Relaxed structures from a DFT study of these cases:
- RuO4 adsorbed on a full inhibitor layer of butanethiol (bound by BuSH → C4H9S* + ½ H2; 5.7 per nm²) on bare Ru(0001)
- the reaction [C4H8S]H* + RuO4 → [C4H8S]ORuO2(OH)* at a full inhibitor layer of butanethiol (bound by BuSH → C4H9S* + ½ H2; 5.7 per nm²) on bare Ru(0001)
- the reaction RuO4 → RuO3* + O* at a full inhibitor layer of butanethiol (bound by BuSH → C4H9S* + ½ H2; 5.7 per nm²) on bare Ru(0001)
- the reaction RuO4 → RuO4* (between the inhibitors) at a full inhibitor layer of butanethiol (bound by BuSH → C4H9S* + ½ H2; 5.7 per nm²) on bare Ru(0001)
- RuO4 adsorbed on a full inhibitor layer of butanethiol (bound by BuSH → C4H9S* + ½ H2; 5.7 per nm²), less one molecule per cell, on bare Ru(0001)
- the reaction RuO4 → RuO3* + O* at a full inhibitor layer of butanethiol (bound by BuSH → C4H9S* + ½ H2; 5.7 per nm²), less one molecule per cell, on bare Ru(0001)

They can include metastable forms and reference structures, such as a clean host or a free molecule. Learned potentials proposed many of the starting structures, and made any amorphous part.

A slab (C32H72O4Ru101S8), relaxed in r2SCAN+rVV10 with the first 50 atoms held:
217
Lattice="13.485 0 0 -6.7425 11.6784 0 0 0 27.5" pbc="T T F"
Ru 0 1.557 6
Ru 2.697 1.557 6
Ru 5.394 1.557 6
Ru 8.091 1.557 6
Ru 10.788 1.557 6
Ru -1.349 3.893 6
Ru 1.348 3.893 6
Ru 4.045 3.893 6
Ru 6.742 3.893 6
Ru 9.439 3.893 6
Ru -2.697 6.229 6
Ru 0 6.229 6
Ru 2.697 6.229 6
Ru 5.394 6.229 6
Ru 8.091 6.229 6
Ru -4.046 8.564 6
Ru -1.349 8.564 6
Ru 1.348 8.564 6
Ru 4.045 8.564 6
Ru 6.742 8.564 6
Ru -5.394 10.9 6
Ru -2.697 10.9 6
Ru 0 10.9 6
Ru 2.697 10.9 6
Ru 5.394 10.9 6
Ru 1.348 0.779 8.126
Ru 4.045 0.779 8.126
Ru 6.742 0.779 8.126
Ru 9.439 0.779 8.126
Ru 12.136 0.779 8.126
Ru 0 3.114 8.126
Ru 2.697 3.114 8.126
Ru 5.394 3.114 8.126
Ru 8.091 3.114 8.126
Ru 10.788 3.114 8.126
Ru -1.349 5.45 8.126
Ru 1.348 5.45 8.126
Ru 4.045 5.45 8.126
Ru 6.742 5.45 8.126
Ru 9.439 5.45 8.126
Ru -2.697 7.786 8.126
Ru 0 7.786 8.126
Ru 2.697 7.786 8.126
Ru 5.394 7.786 8.126
Ru 8.091 7.786 8.126
Ru -4.046 10.121 8.126
Ru -1.349 10.121 8.126
Ru 1.348 10.121 8.126
Ru 4.045 10.121 8.126
Ru 6.742 10.121 8.126
Ru 8.095 1.55 10.248
Ru 5.388 1.554 10.24
Ru 10.794 1.555 10.241
Ru -1.356 3.893 10.246
Ru 1.358 3.883 10.25
Ru 6.733 3.904 10.243
Ru -2.701 6.237 10.233
Ru -0.007 6.223 10.233
Ru 5.399 6.239 10.229
Ru 8.086 6.229 10.246
Ru -4.044 8.57 10.239
Ru 4.05 8.564 10.234
Ru -2.704 10.902 10.231
Ru 0.005 10.902 10.245
Ru 2.704 10.903 10.231
Ru 0.011 1.543 10.279
Ru 2.68 1.558 10.269
Ru 4.042 3.893 10.255
Ru 9.453 3.891 10.252
Ru 2.694 6.232 10.26
Ru -1.352 8.554 10.252
Ru 1.354 8.557 10.251
Ru 6.741 8.568 10.262
Ru -5.389 10.913 10.253
Ru 5.399 10.903 10.258
Ru 4.059 0.766 12.296
Ru 6.774 0.769 12.315
Ru 9.443 0.761 12.301
Ru -0.007 3.146 12.308
Ru 5.397 3.091 12.311
Ru 8.071 3.126 12.292
Ru 10.781 3.113 12.325
Ru -1.348 5.444 12.298
Ru 4.054 5.428 12.303
Ru 6.782 5.442 12.305
Ru 9.43 5.445 12.309
Ru 1.334 5.471 12.306
Ru -2.696 7.771 12.327
Ru 0.01 7.798 12.318
Ru 2.701 7.772 12.326
Ru 5.426 7.769 12.33
Ru 8.065 7.792 12.322
Ru -4.039 10.112 12.299
Ru -1.341 10.111 12.309
Ru 1.337 10.125 12.315
Ru 4.049 10.112 12.316
Ru 6.746 10.149 12.286
Ru 1.355 0.775 12.412
Ru 12.14 0.754 12.352
Ru 2.709 3.164 12.351
S 5.377 1.499 14.037
S -4.083 8.594 14.048
S 4.074 8.563 14.017
S 10.698 1.558 14.056
S -0.188 4.624 14.093
S 8.14 4.692 14.123
S 0.038 9.302 14.063
S 3.606 4.351 14.295
O 1.517 0.674 14.366
H 2.596 6.356 15.21
H 8.774 1.186 15.383
H -2.125 4.158 15.373
H 7.352 6.563 15.359
H 6.269 5.168 15.536
H 5.741 10.26 15.54
H 3.74 1.981 15.648
C 2.708 5.33 15.571
C 7.312 5.492 15.576
H -3.787 10.375 15.579
C 9.832 1.156 15.654
C 4.674 1.42 15.729
C -1.097 4.365 15.671
H 1.727 4.874 15.66
C -4.153 9.361 15.734
H 10.129 0.12 15.84
C 4.138 8.873 15.831
H 4.437 0.368 15.902
H 1.362 8.574 15.896
C 0.382 9.054 15.859
Ru 1.05 1.146 16.015
H -5.213 9.422 15.979
H 3.313 9.566 16.02
O 12.817 0.995 16.052
H -0.651 3.468 16.1
H -0.362 8.339 16.213
H 6.238 8.694 16.192
H 1.128 11.02 16.245
O 1.565 2.774 16.286
H -1.649 6.349 16.275
H 3.922 7.92 16.319
C 5.467 9.472 16.251
H -0.616 10.877 16.308
H -2.319 8.502 16.361
H 5.725 3.067 16.592
H 9.849 3.076 16.606
C -0.989 5.543 16.616
H 0.031 5.941 16.608
C 0.313 10.378 16.596
H 6.548 1.525 16.786
C 5.563 2.004 16.803
C 10.15 2.049 16.831
H 9.057 5.357 16.823
C -3.328 8.622 16.765
C 7.981 5.15 16.891
C 3.449 5.229 16.892
H 4.384 5.803 16.854
H -3.724 7.61 16.92
H 11.226 2.046 17.01
H 7.877 4.079 17.1
H 3.724 4.185 17.066
O 1.774 0.087 17.169
C 5.408 10.072 17.656
H 4.622 10.835 17.672
H 7.482 7.03 17.785
H 6.338 10.619 17.836
H 8.344 1.674 17.948
H 2.256 6.734 17.855
H -3.05 10.433 17.885
H -2.357 4.697 18.048
C -1.344 5.112 18.037
C 7.371 5.967 18.025
C 9.425 1.56 18.083
H 3.883 2.208 18.132
H 1.677 5.093 18.077
C 2.584 5.706 18.052
H 6.293 5.777 18.066
C -3.265 9.382 18.095
C 0.358 10.254 18.119
H 9.602 0.486 18.202
C 4.912 1.834 18.175
H -0.679 4.288 18.323
H -5.407 9.575 18.346
H 2.514 10.067 18.285
H 4.826 0.765 18.401
H 1.657 8.532 18.35
H -0.525 9.708 18.46
H 0.276 11.262 18.54
H 4.247 8.494 18.616
H -2.426 8.999 18.681
C 1.61 9.579 18.654
H -1.95 7.038 18.813
H 5.991 8.328 18.808
C 5.174 9.052 18.763
C -4.534 9.279 18.926
C -1.238 6.244 19.045
H -0.236 6.684 19.038
H 5.762 3.613 19.067
C 9.876 2.283 19.343
C 5.684 2.543 19.278
H 9.708 3.358 19.263
H -4.681 8.259 19.285
H 6.7 2.151 19.37
C 3.291 5.632 19.397
C 7.996 5.675 19.381
H 9.074 5.86 19.365
H 4.217 6.213 19.393
H 10.944 2.128 19.514
H 3.549 4.598 19.639
H 7.842 4.633 19.667
H 5.111 9.539 19.738
H 1.642 9.603 19.745
H -4.488 9.938 19.794
H -1.444 5.899 20.06
H 9.338 1.926 20.224
H 5.195 2.43 20.247
H 2.662 6.016 20.203
H 7.562 6.303 20.162

A slab (C32H72O4Ru101S8), relaxed in r2SCAN+rVV10 with the first 50 atoms held:
217
Lattice="13.485 0 0 -6.7425 11.6784 0 0 0 27.5" pbc="T T F"
Ru 0 1.557 6
Ru 2.697 1.557 6
Ru 5.394 1.557 6
Ru 8.091 1.557 6
Ru 10.788 1.557 6
Ru -1.349 3.893 6
Ru 1.348 3.893 6
Ru 4.045 3.893 6
Ru 6.742 3.893 6
Ru 9.439 3.893 6
Ru -2.697 6.229 6
Ru 0 6.229 6
Ru 2.697 6.229 6
Ru 5.394 6.229 6
Ru 8.091 6.229 6
Ru -4.046 8.564 6
Ru -1.349 8.564 6
Ru 1.348 8.564 6
Ru 4.045 8.564 6
Ru 6.742 8.564 6
Ru -5.394 10.9 6
Ru -2.697 10.9 6
Ru 0 10.9 6
Ru 2.697 10.9 6
Ru 5.394 10.9 6
Ru 1.348 0.779 8.126
Ru 4.045 0.779 8.126
Ru 6.742 0.779 8.126
Ru 9.439 0.779 8.126
Ru 12.136 0.779 8.126
Ru 0 3.114 8.126
Ru 2.697 3.114 8.126
Ru 5.394 3.114 8.126
Ru 8.091 3.114 8.126
Ru 10.788 3.114 8.126
Ru -1.349 5.45 8.126
Ru 1.348 5.45 8.126
Ru 4.045 5.45 8.126
Ru 6.742 5.45 8.126
Ru 9.439 5.45 8.126
Ru -2.697 7.786 8.126
Ru 0 7.786 8.126
Ru 2.697 7.786 8.126
Ru 5.394 7.786 8.126
Ru 8.091 7.786 8.126
Ru -4.046 10.121 8.126
Ru -1.349 10.121 8.126
Ru 1.348 10.121 8.126
Ru 4.045 10.121 8.126
Ru 6.742 10.121 8.126
Ru 5.387 1.556 10.243
Ru 8.092 1.552 10.245
Ru 10.789 1.559 10.233
Ru -1.358 3.891 10.247
Ru 1.357 3.886 10.25
Ru 6.738 3.896 10.247
Ru -2.702 6.24 10.229
Ru -0.007 6.226 10.234
Ru 5.402 6.235 10.241
Ru 8.093 6.229 10.249
Ru -4.045 8.57 10.234
Ru -1.352 8.555 10.25
Ru 4.053 8.564 10.233
Ru 0.005 10.908 10.25
Ru 2.703 10.908 10.229
Ru 0.008 1.545 10.256
Ru 2.681 1.561 10.262
Ru 4.042 3.888 10.253
Ru 9.445 3.895 10.257
Ru 2.699 6.232 10.26
Ru 1.355 8.557 10.253
Ru 6.742 8.567 10.255
Ru -5.386 10.907 10.266
Ru -2.707 10.9 10.252
Ru 5.396 10.903 10.261
Ru 12.18 0.748 12.349
Ru 1.349 0.778 12.312
Ru 4.021 0.765 12.317
Ru 6.78 0.776 12.321
Ru 9.449 0.763 12.313
Ru 0.01 3.122 12.316
Ru 5.401 3.099 12.319
Ru 10.787 3.103 12.324
Ru 8.088 3.157 12.311
Ru -1.338 5.446 12.303
Ru 4.049 5.415 12.307
Ru 9.423 5.424 12.329
Ru 1.327 5.474 12.302
Ru 6.744 5.468 12.279
Ru -2.697 7.76 12.321
Ru 0.004 7.801 12.327
Ru 2.702 7.772 12.325
Ru 5.432 7.767 12.338
Ru 8.074 7.779 12.32
Ru -1.339 10.117 12.307
Ru 1.338 10.131 12.314
Ru 4.047 10.118 12.304
Ru 6.752 10.156 12.293
Ru 2.69 3.144 12.362
Ru -4.053 10.164 12.353
S 5.362 1.488 14.027
S -4.062 8.542 14.015
S 4.077 8.586 14.011
S 10.76 1.536 14.055
S -0.111 4.626 14.073
S 0.036 9.324 14.062
S 3.624 4.3 14.302
S 8.615 4.361 14.287
H 7.121 6.197 14.898
H 6.328 4.617 15.066
H 2.074 5.996 15.147
C 7.253 5.169 15.257
H 5.656 10.59 15.274
H -2.006 4.274 15.423
H 8.908 1.389 15.515
C 2.95 5.481 15.549
H 3.763 6.209 15.622
C 9.972 1.235 15.711
C 4.682 1.36 15.732
H 3.686 1.806 15.669
C -0.991 4.574 15.685
H -1.4 6.672 15.732
C -4.231 8.302 15.835
C 4.256 9.05 15.781
H 6.388 9.092 15.816
H 10.152 0.172 15.892
H 4.557 0.287 15.899
H 1.278 8.543 15.928
C 0.376 9.157 15.863
H -3.677 7.383 16.044
H 8.191 8.109 15.999
H 3.384 9.674 15.995
C 5.56 9.783 16.012
H 1.376 11.033 16.11
H -0.364 11.113 16.235
H -0.51 3.793 16.278
H -0.462 8.588 16.267
H -4.176 10.407 16.304
C -0.951 5.913 16.386
H 4.178 8.13 16.364
H 0.092 6.206 16.541
C 0.504 10.516 16.521
H 5.531 3.108 16.617
H 10.268 3.15 16.607
H -2.658 9.558 16.59
H 6.585 1.703 16.691
C 7.614 5.148 16.733
C -3.749 9.468 16.673
C 5.54 2.026 16.783
C 10.466 2.102 16.847
H 1.759 4.271 16.888
C 2.688 4.851 16.904
H 8.572 5.657 16.884
H 11.547 1.996 16.98
H 7.761 4.112 17.064
H 3.488 4.144 17.157
H 6.311 6.802 17.16
O 1.489 1.011 17.387
C 5.667 10.364 17.42
H 5.613 5.237 17.513
H 6.631 10.875 17.494
H 4.914 11.15 17.545
H -2.743 5.753 17.577
C 6.541 5.816 17.584
C -1.663 5.857 17.738
H 1.859 6.673 17.676
H 8.661 1.774 17.967
C 2.618 5.94 17.974
H 3.572 6.485 17.981
C 0.591 10.45 18.046
C 9.743 1.754 18.148
H -1.676 8.004 18.088
C -4.166 9.251 18.13
C 5.001 1.693 18.171
H 3.924 1.882 18.193
H -5.252 9.357 18.192
H 2.74 10.239 18.194
H 5.117 0.619 18.344
H -1.344 4.959 18.271
H 1.877 8.704 18.272
H 9.988 0.729 18.444
O 0.02 3.156 18.418
H -3.942 8.218 18.421
H -0.303 9.954 18.437
H 0.564 11.474 18.43
H 6.286 8.566 18.465
C 5.534 9.352 18.549
C -1.373 7.084 18.591
H 4.556 8.865 18.559
C 1.837 9.753 18.571
Ru 0.881 1.726 18.827
H -0.303 7.158 18.806
H -3.687 11.247 18.809
H 9.817 3.735 19.022
C 6.962 5.962 19.04
H 7.821 6.632 19.13
H -2.426 10.059 19.141
C -3.507 10.213 19.104
H 5.477 3.547 19.177
H 6.753 2.332 19.294
C 5.668 2.478 19.288
C 10.099 2.71 19.277
H 1.344 4.925 19.402
C 2.314 5.424 19.372
H 11.174 2.698 19.469
H 7.251 4.997 19.461
H -1.9 7.044 19.546
H 5.673 9.844 19.513
O -0.187 0.64 19.603
H 3.062 4.695 19.692
H 6.156 6.369 19.654
H 1.879 9.785 19.661
O 2.191 2.118 19.85
H 2.304 6.24 20.098
H -3.897 10.08 20.115
H 9.586 2.44 20.202
H 5.278 2.176 20.261

A slab (C32H72O4Ru101S8), relaxed in r2SCAN+rVV10 with the first 50 atoms held:
217
Lattice="13.485 0 0 -6.7425 11.6784 0 0 0 27.5" pbc="T T F"
Ru 0 1.557 6
Ru 2.697 1.557 6
Ru 5.394 1.557 6
Ru 8.091 1.557 6
Ru 10.788 1.557 6
Ru -1.349 3.893 6
Ru 1.348 3.893 6
Ru 4.045 3.893 6
Ru 6.742 3.893 6
Ru 9.439 3.893 6
Ru -2.697 6.229 6
Ru 0 6.229 6
Ru 2.697 6.229 6
Ru 5.394 6.229 6
Ru 8.091 6.229 6
Ru -4.046 8.564 6
Ru -1.349 8.564 6
Ru 1.348 8.564 6
Ru 4.045 8.564 6
Ru 6.742 8.564 6
Ru -5.394 10.9 6
Ru -2.697 10.9 6
Ru 0 10.9 6
Ru 2.697 10.9 6
Ru 5.394 10.9 6
Ru 1.348 0.779 8.126
Ru 4.045 0.779 8.126
Ru 6.742 0.779 8.126
Ru 9.439 0.779 8.126
Ru 12.136 0.779 8.126
Ru 0 3.114 8.126
Ru 2.697 3.114 8.126
Ru 5.394 3.114 8.126
Ru 8.091 3.114 8.126
Ru 10.788 3.114 8.126
Ru -1.349 5.45 8.126
Ru 1.348 5.45 8.126
Ru 4.045 5.45 8.126
Ru 6.742 5.45 8.126
Ru 9.439 5.45 8.126
Ru -2.697 7.786 8.126
Ru 0 7.786 8.126
Ru 2.697 7.786 8.126
Ru 5.394 7.786 8.126
Ru 8.091 7.786 8.126
Ru -4.046 10.121 8.126
Ru -1.349 10.121 8.126
Ru 1.348 10.121 8.126
Ru 4.045 10.121 8.126
Ru 6.742 10.121 8.126
Ru 8.089 1.538 10.231
Ru 10.788 1.548 10.226
Ru 2.688 1.562 10.235
Ru 5.403 1.56 10.247
Ru -1.345 3.896 10.228
Ru 4.047 3.89 10.243
Ru 6.72 3.901 10.246
Ru 9.452 3.893 10.238
Ru -2.687 6.227 10.223
Ru -0.002 6.222 10.246
Ru 5.398 6.234 10.229
Ru 8.085 6.228 10.245
Ru -4.039 8.557 10.216
Ru -1.361 8.568 10.241
Ru 4.055 8.566 10.238
Ru -2.698 10.897 10.23
Ru 0.012 10.885 10.239
Ru 2.703 10.887 10.229
Ru -0.01 1.541 10.26
Ru 1.361 3.879 10.251
Ru 2.7 6.232 10.26
Ru 1.364 8.563 10.254
Ru 6.746 8.58 10.281
Ru -5.396 10.899 10.273
Ru 5.403 10.924 10.291
Ru 3.987 0.745 12.29
Ru 9.407 0.745 12.286
Ru 6.723 0.788 12.321
Ru 0.003 3.129 12.314
Ru 2.702 3.14 12.342
Ru 8.074 3.133 12.277
Ru 10.783 3.115 12.286
Ru -1.329 5.426 12.295
Ru 4.057 5.424 12.293
Ru 1.337 5.462 12.302
Ru 6.795 5.453 12.308
Ru 9.453 5.452 12.295
Ru -2.662 7.765 12.291
Ru 0.003 7.784 12.275
Ru 2.696 7.768 12.333
Ru 5.42 7.756 12.328
Ru 8.083 7.776 12.311
Ru -1.291 10.104 12.318
Ru 1.32 10.116 12.336
Ru 4.043 10.088 12.325
Ru 1.386 0.762 12.391
Ru 5.389 3.024 12.378
Ru -3.983 10.137 12.422
Ru 6.753 10.106 12.435
Ru 12.172 0.801 12.467
O 2.718 0.01 13.703
S 10.525 1.655 13.99
S -3.964 8.464 14.03
S 4.098 8.543 14.045
S -0.157 4.601 14.129
S 8.15 4.659 14.102
S 3.693 4.196 14.204
S 6.187 1.863 14.339
H -0.136 7.42 14.285
S -0.038 9.948 14.294
O 7.118 10.058 14.388
Ru 0.068 0.149 14.707
H 4.675 0.105 15.043
C -0.183 8.249 15.026
H 3.979 1.704 15.299
H -2.219 4.269 15.298
C 4.889 1.108 15.407
H 6.139 4.769 15.385
H 1.902 5.259 15.43
H -1.195 8.192 15.436
O 1.096 1.29 15.459
O 12.043 0.094 15.576
C -1.263 4.687 15.62
C 7.158 5.104 15.6
H 7.174 6.193 15.618
H 1.851 8.208 15.578
H 8.208 0.68 15.747
C 9.995 1.845 15.732
H 9.408 2.767 15.715
C 2.94 5.026 15.667
H 6.414 8.198 15.709
C -3.762 9.138 15.732
H -2.782 9.624 15.732
H -1.404 5.757 15.801
H 3.494 5.963 15.778
C 4.424 8.92 15.823
H -4.533 9.907 15.813
H 4.659 9.99 15.81
H 2.935 11.413 15.926
C 0.896 7.998 16.061
C 9.187 0.662 16.231
H 10.918 1.988 16.291
H 0.907 6.927 16.3
C 5.574 8.127 16.406
H 3.484 8.756 16.351
H 5.305 7.07 16.506
H -0.497 2.925 16.591
H -3.125 7.299 16.664
H 8.628 7.564 16.695
C 5.368 1.068 16.847
H 2.388 3.283 16.79
H 7.666 3.399 16.788
C -0.669 3.983 16.82
C -3.892 8.073 16.801
H 6.238 0.407 16.923
H 4.086 3.698 16.901
C 3.078 4.13 16.883
C 7.698 4.49 16.874
H 0.316 4.408 17.036
H 8.748 4.775 17.018
H 0.323 9.788 17.118
H 5.708 2.062 17.168
C 0.711 8.791 17.355
H -2.889 11.323 17.38
H 6.137 9.777 17.661
C 4.265 0.576 17.78
C 9.046 0.695 17.755
H 3.435 1.29 17.768
H -1.163 7.81 17.834
C 5.985 8.696 17.767
H 1.681 8.952 17.837
H 10.963 3.646 17.876
H 5.821 4.693 17.906
H 6.957 8.277 18.044
H 1.539 11.648 18.05
H 8.667 1.675 18.069
C -1.557 4.135 18.054
C 6.877 4.926 18.085
H 11.134 1.096 18.243
C 2.847 4.879 18.191
H -1.779 5.198 18.207
H 1.835 5.3 18.209
H 3.527 5.739 18.233
H 6.932 6.015 18.184
C -3.782 8.678 18.2
H 3.976 11.073 18.198
C -0.221 8.071 18.322
H -2.833 9.215 18.289
H -4.566 9.432 18.324
C 10.346 0.381 18.486
H 3.99 8.768 18.649
H 0.233 7.138 18.668
C 4.993 8.405 18.886
H 4.919 7.329 19.067
C 4.761 0.356 19.201
H -0.63 2.516 19.158
H -3.088 6.885 19.205
H -0.458 8.675 19.199
H -1.18 11.29 19.223
H 7.217 3.174 19.315
C -0.903 3.563 19.304
H 8.648 7.098 19.253
C -3.883 7.63 19.299
H 2.384 3.131 19.388
H 4.083 3.597 19.422
C 3.061 3.988 19.407
C 7.341 4.259 19.372
H 0.011 4.11 19.549
H 10.207 0.393 19.569
H 5.164 1.28 19.626
H 8.399 4.461 19.559
H 5.297 8.88 19.821
H 3.962 0.008 19.859
H -1.569 3.619 20.168
H 6.774 4.615 20.235
H 2.896 4.529 20.341
H -3.801 8.081 20.29

A slab (C32H72O4Ru101S8, net moment 0.7 μB), relaxed in r2SCAN+rVV10 with the first 50 atoms held:
217
Lattice="13.485 0 0 -6.7425 11.6784 0 0 0 27.5" pbc="T T F"
Ru 0 1.557 6
Ru 2.697 1.557 6
Ru 5.394 1.557 6
Ru 8.091 1.557 6
Ru 10.788 1.557 6
Ru -1.349 3.893 6
Ru 1.348 3.893 6
Ru 4.045 3.893 6
Ru 6.742 3.893 6
Ru 9.439 3.893 6
Ru -2.697 6.229 6
Ru 0 6.229 6
Ru 2.697 6.229 6
Ru 5.394 6.229 6
Ru 8.091 6.229 6
Ru -4.046 8.564 6
Ru -1.349 8.564 6
Ru 1.348 8.564 6
Ru 4.045 8.564 6
Ru 6.742 8.564 6
Ru -5.394 10.9 6
Ru -2.697 10.9 6
Ru 0 10.9 6
Ru 2.697 10.9 6
Ru 5.394 10.9 6
Ru 1.348 0.779 8.126
Ru 4.045 0.779 8.126
Ru 6.742 0.779 8.126
Ru 9.439 0.779 8.126
Ru 12.136 0.779 8.126
Ru 0 3.114 8.126
Ru 2.697 3.114 8.126
Ru 5.394 3.114 8.126
Ru 8.091 3.114 8.126
Ru 10.788 3.114 8.126
Ru -1.349 5.45 8.126
Ru 1.348 5.45 8.126
Ru 4.045 5.45 8.126
Ru 6.742 5.45 8.126
Ru 9.439 5.45 8.126
Ru -2.697 7.786 8.126
Ru 0 7.786 8.126
Ru 2.697 7.786 8.126
Ru 5.394 7.786 8.126
Ru 8.091 7.786 8.126
Ru -4.046 10.121 8.126
Ru -1.349 10.121 8.126
Ru 1.348 10.121 8.126
Ru 4.045 10.121 8.126
Ru 6.742 10.121 8.126
Ru 8.095 1.549 10.247
Ru 5.389 1.554 10.241
Ru 10.793 1.554 10.241
Ru -1.356 3.893 10.246
Ru 6.732 3.904 10.242
Ru -2.701 6.237 10.233
Ru -0.007 6.222 10.233
Ru 5.399 6.239 10.229
Ru 8.086 6.229 10.244
Ru -4.044 8.57 10.24
Ru 4.05 8.564 10.234
Ru -2.703 10.901 10.232
Ru 0.005 10.901 10.246
Ru 2.704 10.902 10.231
Ru 0.008 1.545 10.273
Ru 2.679 1.56 10.268
Ru 1.358 3.883 10.251
Ru 4.042 3.892 10.255
Ru 9.453 3.891 10.252
Ru 2.693 6.232 10.259
Ru -1.352 8.553 10.253
Ru 1.354 8.556 10.251
Ru 6.741 8.568 10.264
Ru -5.39 10.915 10.256
Ru 5.398 10.902 10.258
Ru 4.057 0.767 12.295
Ru 6.776 0.768 12.314
Ru 9.441 0.761 12.299
Ru 12.14 0.755 12.35
Ru -0.004 3.142 12.31
Ru 5.398 3.09 12.311
Ru 8.071 3.126 12.292
Ru 10.782 3.114 12.323
Ru -1.349 5.444 12.299
Ru 4.054 5.429 12.302
Ru 6.783 5.442 12.305
Ru 9.43 5.444 12.309
Ru 1.334 5.47 12.307
Ru -2.695 7.768 12.327
Ru 0.011 7.798 12.319
Ru 2.701 7.771 12.326
Ru 5.426 7.768 12.33
Ru 8.066 7.791 12.322
Ru -4.04 10.11 12.3
Ru -1.342 10.11 12.309
Ru 1.337 10.125 12.315
Ru 4.048 10.111 12.316
Ru 6.748 10.147 12.288
Ru 1.358 0.773 12.396
Ru 2.708 3.162 12.353
S 5.381 1.496 14.035
S 4.074 8.561 14.017
S 10.696 1.558 14.05
S -0.18 4.625 14.086
S 8.139 4.692 14.12
S -4.083 8.588 14.05
S 0.039 9.303 14.064
S 3.617 4.345 14.292
O 1.604 0.5 14.357
H 2.603 6.344 15.217
H 8.79 1.184 15.397
H -2.085 4.125 15.392
H 7.361 6.562 15.364
H 6.276 5.168 15.543
H 5.752 10.244 15.538
C 2.717 5.317 15.572
C 7.32 5.49 15.579
H -3.808 10.373 15.578
C 9.851 1.152 15.656
C 4.686 1.413 15.73
H 3.748 1.969 15.654
C -1.059 4.358 15.677
H 1.737 4.856 15.658
C -4.158 9.354 15.736
H 10.151 0.116 15.835
C 4.143 8.865 15.832
H 4.453 0.358 15.9
H 1.369 8.568 15.89
C 0.39 9.051 15.858
O 12.827 0.961 15.962
Ru 1.065 1.101 15.972
H -5.218 9.401 15.984
H 3.32 9.56 16.023
H -0.584 3.475 16.104
O 1.602 2.735 16.17
H -0.355 8.336 16.213
H 6.241 8.676 16.193
C 5.475 9.458 16.249
H 1.142 11.014 16.248
H -1.628 6.346 16.252
H 3.923 7.911 16.317
H -0.603 10.875 16.314
H -2.313 8.515 16.358
H 5.736 3.061 16.59
H 9.886 3.07 16.612
C -0.969 5.547 16.609
H 0.05 5.95 16.608
C 0.326 10.373 16.598
H 6.564 1.521 16.78
C 5.578 1.997 16.8
C 10.183 2.04 16.833
H 9.07 5.352 16.818
C -3.321 8.625 16.765
C 7.995 5.144 16.89
C 3.455 5.21 16.894
H 4.392 5.781 16.859
H -3.706 7.61 16.926
H 11.26 2.03 17.002
H 7.892 4.073 17.098
H 3.727 4.164 17.064
O 1.745 0.094 17.2
C 5.419 10.063 17.653
H 4.632 10.825 17.667
H 7.5 7.023 17.79
H 6.349 10.611 17.827
H 2.262 6.714 17.857
H -3.063 10.446 17.875
H 8.38 1.666 17.953
H -2.354 4.725 18.038
C -1.337 5.13 18.031
C 7.39 5.96 18.028
C 9.461 1.554 18.087
H 3.901 2.193 18.135
H 1.683 5.074 18.078
C 2.59 5.687 18.054
H 6.311 5.77 18.073
C -3.263 9.393 18.091
C 0.375 10.244 18.12
H 9.641 0.481 18.211
C 4.932 1.824 18.175
H -0.683 4.304 18.331
H 1.68 8.525 18.339
H 2.531 10.064 18.287
H 4.85 0.755 18.401
H -5.403 9.572 18.353
H -0.507 9.695 18.461
H 0.291 11.25 18.546
H 4.261 8.486 18.62
H -2.417 9.024 18.676
C 1.628 9.569 18.651
H -1.934 7.068 18.786
H 6.005 8.323 18.808
C 5.188 9.046 18.763
C -4.526 9.279 18.928
C -1.229 6.271 19.03
H -0.224 6.703 19.025
H 5.777 3.606 19.067
C 9.912 2.284 19.344
C 5.705 2.535 19.275
H 9.741 3.358 19.259
H -4.664 8.257 19.286
H 6.724 2.148 19.362
C 3.296 5.613 19.4
C 8.019 5.666 19.381
H 9.098 5.85 19.361
H 4.221 6.196 19.396
H 10.981 2.132 19.514
H 3.555 4.579 19.641
H 7.865 4.624 19.668
H 5.126 9.535 19.737
H 1.66 9.585 19.742
H -4.48 9.937 19.797
H -1.444 5.937 20.047
H 9.376 1.93 20.227
H 5.221 2.417 20.247
H 2.666 5.996 20.204
H 7.589 6.294 20.164
